Relaxed structures: P-31c Ti3O(10-10) on Pna21 ZnSiN2(100)

2 cells of Ti3O(10-10) on 3 of ZnSiN2(100), with [1-210] along [001]; the film is strained by −1.0% and −2.1% in the plane and +1.6% along its normal. The learned potential PET-MAD placed the film on the substrate, for up to three pairs of terminations. DFT then relaxed up to 6 Å on each side of the interface, with the rest of the substrate held and the rest of the film rigid, and the same atoms of each slab alone.

The interface (84 N, 24 O, 42 Si, 72 Ti and 42 Zn atoms), relaxed in r2SCAN+rVV10:
264
Lattice="5.0186 0 0 0 18.733 0 0 0 44.8" pbc="T T F"
N 0.488 5.348 7.295
N 0.488 11.592 7.295
N 0.488 17.837 7.295
Zn 2.351 5.465 7.53
Zn 2.351 11.71 7.53
Zn 2.351 17.954 7.53
N 0.771 2.506 7.605
N 0.771 8.75 7.605
N 0.771 14.994 7.605
Si 2.385 2.41 7.854
Si 2.385 8.655 7.854
Si 2.385 14.899 7.854
Zn 5.017 0.754 8.123
N 3.296 3.793 8.073
Si 0.037 3.984 8.148
Zn 5.017 6.998 8.123
N 3.296 10.037 8.073
Si 0.037 10.228 8.148
Zn 5.017 13.242 8.123
N 3.296 16.281 8.073
Si 0.037 16.472 8.148
N 3.017 0.945 8.415
N 3.017 7.189 8.415
N 3.017 13.434 8.415
N 0.461 4.049 9.899
N 0.461 10.294 9.899
N 0.461 16.538 9.899
Si 2.495 0.766 10.116
Zn 2.489 3.928 10.098
Si 2.495 7.011 10.116
Zn 2.489 10.172 10.098
Si 2.495 13.255 10.116
Zn 2.489 16.417 10.098
N 0.776 0.621 10.18
N 0.776 6.866 10.18
N 0.776 13.11 10.18
Si 0.016 5.458 10.826
N 3.289 5.623 10.753
Si 0.016 11.702 10.826
N 3.289 11.867 10.753
Si 0.016 17.947 10.826
N 3.289 18.112 10.753
Zn 0.011 2.342 10.877
Zn 0.011 8.586 10.877
Zn 0.011 14.831 10.877
N 2.993 2.179 11.014
N 2.993 8.423 11.014
N 2.993 14.667 11.014
N 0.476 5.296 12.508
N 0.476 11.54 12.508
N 0.476 17.785 12.508
Zn 2.51 5.467 12.635
Zn 2.51 11.712 12.635
Zn 2.51 17.956 12.635
Si 2.506 2.341 12.692
Si 2.506 8.585 12.692
Si 2.506 14.83 12.692
N 0.771 2.505 12.78
N 0.771 8.749 12.78
N 0.771 14.994 12.78
N 3.28 3.739 13.363
N 3.28 9.984 13.363
N 3.28 16.228 13.363
Zn 0 0.777 13.508
Si 5.015 3.903 13.451
Zn 0 7.021 13.508
Si 5.015 10.148 13.451
Zn 0 13.266 13.508
Si 5.015 16.392 13.451
N 2.985 0.948 13.635
N 2.985 7.193 13.635
N 2.985 13.437 13.635
N 0.476 4.071 15.122
N 0.476 10.315 15.122
N 0.476 16.559 15.122
Zn 2.51 3.899 15.249
Zn 2.51 10.143 15.249
Zn 2.51 16.388 15.249
Si 2.506 0.781 15.306
Si 2.506 7.025 15.306
Si 2.506 13.27 15.306
N 0.771 0.617 15.395
N 0.771 6.862 15.395
N 0.771 13.106 15.395
N 3.28 5.627 15.977
N 3.28 11.871 15.977
N 3.28 18.116 15.977
Zn 0 2.345 16.122
Si 5.015 5.463 16.066
Zn 0 8.589 16.122
Si 5.015 11.707 16.066
Zn 0 14.834 16.122
Si 5.015 17.952 16.066
N 2.985 2.174 16.249
N 2.985 8.418 16.249
N 2.985 14.662 16.249
N 0.476 5.296 17.737
N 0.476 11.54 17.737
N 0.476 17.785 17.737
Si 2.506 2.341 17.921
Zn 2.51 5.467 17.864
Si 2.506 8.585 17.921
Zn 2.51 11.712 17.864
Si 2.506 14.83 17.921
Zn 2.51 17.956 17.864
N 0.771 2.505 18.009
N 0.771 8.749 18.009
N 0.771 14.994 18.009
N 3.28 3.739 18.591
N 3.28 9.984 18.591
N 3.28 16.228 18.591
Zn 0 0.777 18.737
Si 5.015 3.903 18.68
Zn 0 7.021 18.737
Si 5.015 10.148 18.68
Zn 0 13.266 18.737
Si 5.015 16.392 18.68
N 2.985 0.948 18.864
N 2.985 7.193 18.864
N 2.985 13.437 18.864
N 0.461 4.097 20.35
Zn 2.484 10.181 20.424
N 0.463 10.314 20.355
N 0.493 16.533 20.364
Si 2.498 0.775 20.54
Zn 2.49 3.925 20.478
Si 2.502 7.038 20.534
Si 2.51 13.282 20.521
Zn 2.532 16.385 20.485
N 0.764 0.592 20.622
N 0.763 6.883 20.648
N 0.775 13.122 20.619
N 3.268 11.871 21.148
N 3.266 5.644 21.239
N 3.298 18.113 21.235
Zn 4.955 2.357 21.281
Si 5.01 5.48 21.333
Si 4.992 11.727 21.27
Si 0.023 17.918 21.316
N 2.977 8.487 21.394
Zn 0.001 8.582 21.386
Zn 0.06 14.831 21.435
N 2.926 2.194 21.461
N 3.038 14.665 21.454
N 0.417 11.552 22.931
N 0.456 5.296 23.005
Zn 2.397 11.722 22.966
N 0.547 17.757 23
Si 2.347 2.312 23.115
N 0.619 2.49 23.143
Si 2.537 8.659 23.051
Si 2.641 14.743 23.145
Zn 2.593 17.862 23.128
Zn 2.551 5.523 23.154
N 0.911 14.932 23.342
N 0.81 8.789 23.364
Zn 4.823 0.752 23.758
N 3.193 10.077 23.804
Si 4.909 10.181 23.815
N 3.47 16.132 23.828
N 3.134 3.665 23.931
N 3.071 7.318 23.948
Si 4.942 3.903 23.968
N 2.993 13.284 24.022
N 2.823 0.95 24.089
Si 0.249 16.374 24.135
Zn 5.007 13.273 24.18
Zn 0.473 6.893 24.431
O 0.123 10.436 25.484
Ti 1.759 9.066 25.634
Ti 3.372 11.871 25.639
Ti 1.801 0.003 25.723
Ti 3.492 2.381 25.724
Ti 1.907 13.988 25.711
O 0.099 1.097 25.801
Ti 1.871 4.472 25.769
Ti 3.28 6.94 25.786
Ti 3.303 16.456 25.794
Ti 0.932 11.766 26.929
O 2.593 10.453 26.964
Ti 0.822 16.397 27.041
O 2.653 1.13 27.146
Ti 0.984 2.371 27.127
Ti 4.244 9.19 27.063
Ti 4.259 4.546 27.228
O 2.54 5.743 27.244
Ti 0.867 7 27.208
Ti 4.245 13.928 27.201
O 2.544 15.173 27.209
Ti 4.3 18.594 27.188
Ti 1.716 9.287 28.587
Ti 3.454 11.671 28.591
Ti 1.707 13.878 28.61
Ti 3.418 16.393 28.646
Ti 1.77 18.593 28.633
Ti 3.438 2.335 28.673
Ti 1.729 4.532 28.698
O 0.061 5.793 28.7
Ti 3.405 7.04 28.655
O 0.074 15.167 28.654
O 2.575 1.097 30.138
Ti 0.901 7.04 30.142
O 2.572 10.477 30.105
Ti 4.23 13.922 30.133
Ti 0.899 16.385 30.113
Ti 0.923 2.338 30.171
Ti 4.251 4.554 30.157
Ti 4.213 9.227 30.16
Ti 0.924 11.715 30.152
Ti 4.223 18.579 30.189
O 0.062 1.104 31.644
Ti 3.432 2.345 31.596
O 0.062 5.787 31.634
Ti 1.711 9.231 31.597
O 0.062 10.47 31.644
Ti 3.432 11.712 31.596
O 0.062 15.153 31.634
Ti 1.711 18.597 31.597
Ti 1.713 4.545 31.68
Ti 3.43 7.032 31.678
Ti 1.713 13.912 31.68
Ti 3.43 16.399 31.678
Ti 0.908 2.339 33.12
Ti 4.221 4.529 33.09
O 2.573 5.788 33.138
Ti 0.923 7.045 33.087
Ti 4.236 9.24 33.121
Ti 0.908 11.706 33.12
Ti 4.221 13.896 33.09
O 2.573 15.154 33.138
Ti 0.923 16.411 33.087
Ti 4.236 18.606 33.121
O 0.062 1.105 34.592
Ti 3.422 2.347 34.638
Ti 1.703 4.594 34.612
Ti 3.44 6.989 34.616
Ti 1.718 9.232 34.637
O 0.062 10.472 34.592
Ti 3.422 11.713 34.638
Ti 1.703 13.96 34.612
Ti 3.44 16.355 34.616
Ti 1.718 18.599 34.637
Ti 0.929 2.361 36.053
Ti 4.212 9.226 36.057
Ti 0.929 11.727 36.053
Ti 4.212 18.592 36.057
O 2.57 1.108 36.155
Ti 4.169 4.517 36.209
O 2.568 5.79 36.159
Ti 0.966 7.064 36.207
O 2.57 10.475 36.155
Ti 4.169 13.884 36.209
O 2.568 15.156 36.159
Ti 0.966 16.43 36.207
Ti 3.568 2.234 37.529
Ti 1.595 4.593 37.52
O 0.059 5.791 37.549
Ti 3.543 6.988 37.519
Ti 1.571 9.347 37.527
Ti 3.568 11.601 37.529
Ti 1.595 13.959 37.52
O 0.059 15.158 37.549
Ti 3.543 16.355 37.519
Ti 1.571 18.713 37.527

The strained slab of P-31c Ti3O(10-10) alone (24 O and 72 Ti atoms), relaxed in r2SCAN+rVV10:
96
Lattice="5.0186 0 0 0 18.733 0 0 0 25.6" pbc="T T F"
O 0.078 1.052 6.876
Ti 3.581 2.259 6.897
Ti 1.501 4.6 6.89
Ti 3.674 6.869 6.89
Ti 1.595 9.212 6.897
O 0.078 10.418 6.876
Ti 3.581 11.626 6.897
Ti 1.501 13.967 6.89
Ti 3.674 16.236 6.89
Ti 1.595 18.578 6.897
O 2.588 1.052 8.246
Ti 0.982 2.329 8.215
O 2.588 5.734 8.216
Ti 4.194 9.141 8.215
O 2.588 10.418 8.246
Ti 0.982 11.696 8.215
O 2.588 15.101 8.216
Ti 4.194 18.507 8.215
Ti 4.246 4.501 8.367
Ti 0.929 6.969 8.366
Ti 4.246 13.867 8.367
Ti 0.929 16.335 8.366
Ti 3.458 2.238 9.803
Ti 1.739 4.508 9.764
O 0.079 5.735 9.844
Ti 3.438 6.963 9.764
Ti 1.717 9.232 9.803
Ti 3.458 11.605 9.803
Ti 1.739 13.874 9.764
O 0.079 15.102 9.844
Ti 3.438 16.329 9.764
Ti 1.717 18.598 9.803
O 2.587 1.052 11.29
Ti 0.941 2.314 11.329
Ti 4.24 4.507 11.295
Ti 0.935 6.963 11.294
Ti 4.234 9.156 11.329
O 2.587 10.418 11.29
Ti 0.941 11.681 11.329
Ti 4.24 13.873 11.295
Ti 0.935 16.33 11.294
Ti 4.234 18.523 11.329
O 0.078 1.051 12.805
Ti 3.448 2.293 12.757
Ti 1.729 4.493 12.841
O 0.078 5.734 12.794
Ti 3.446 6.98 12.838
Ti 1.727 9.178 12.758
O 0.078 10.418 12.805
Ti 3.448 11.659 12.757
Ti 1.729 13.859 12.841
O 0.078 15.101 12.794
Ti 3.446 16.346 12.838
Ti 1.727 18.545 12.758
Ti 0.939 6.992 14.248
Ti 0.939 16.359 14.248
Ti 0.924 2.287 14.281
Ti 4.237 4.477 14.251
O 2.589 5.735 14.299
Ti 4.252 9.187 14.282
Ti 0.924 11.653 14.281
Ti 4.237 13.843 14.251
O 2.589 15.102 14.299
Ti 4.252 18.554 14.282
O 0.078 1.053 15.753
Ti 3.438 2.294 15.799
Ti 1.719 4.541 15.773
Ti 3.456 6.936 15.777
Ti 1.734 9.18 15.797
O 0.078 10.419 15.753
Ti 3.438 11.661 15.799
Ti 1.719 13.908 15.773
Ti 3.456 16.302 15.777
Ti 1.734 18.546 15.797
Ti 0.945 2.308 17.213
Ti 4.228 9.173 17.218
Ti 0.945 11.675 17.213
Ti 4.228 18.539 17.218
O 2.586 1.056 17.316
O 2.585 5.737 17.32
O 2.586 10.422 17.316
O 2.585 15.104 17.32
Ti 4.185 4.465 17.37
Ti 0.982 7.011 17.367
Ti 4.185 13.831 17.37
Ti 0.982 16.378 17.367
Ti 3.584 2.182 18.69
Ti 1.611 4.54 18.68
O 0.075 5.739 18.71
Ti 3.559 6.936 18.679
Ti 1.587 9.294 18.688
Ti 3.584 11.548 18.69
Ti 1.611 13.907 18.68
O 0.075 15.105 18.71
Ti 3.559 16.302 18.679
Ti 1.587 18.661 18.688
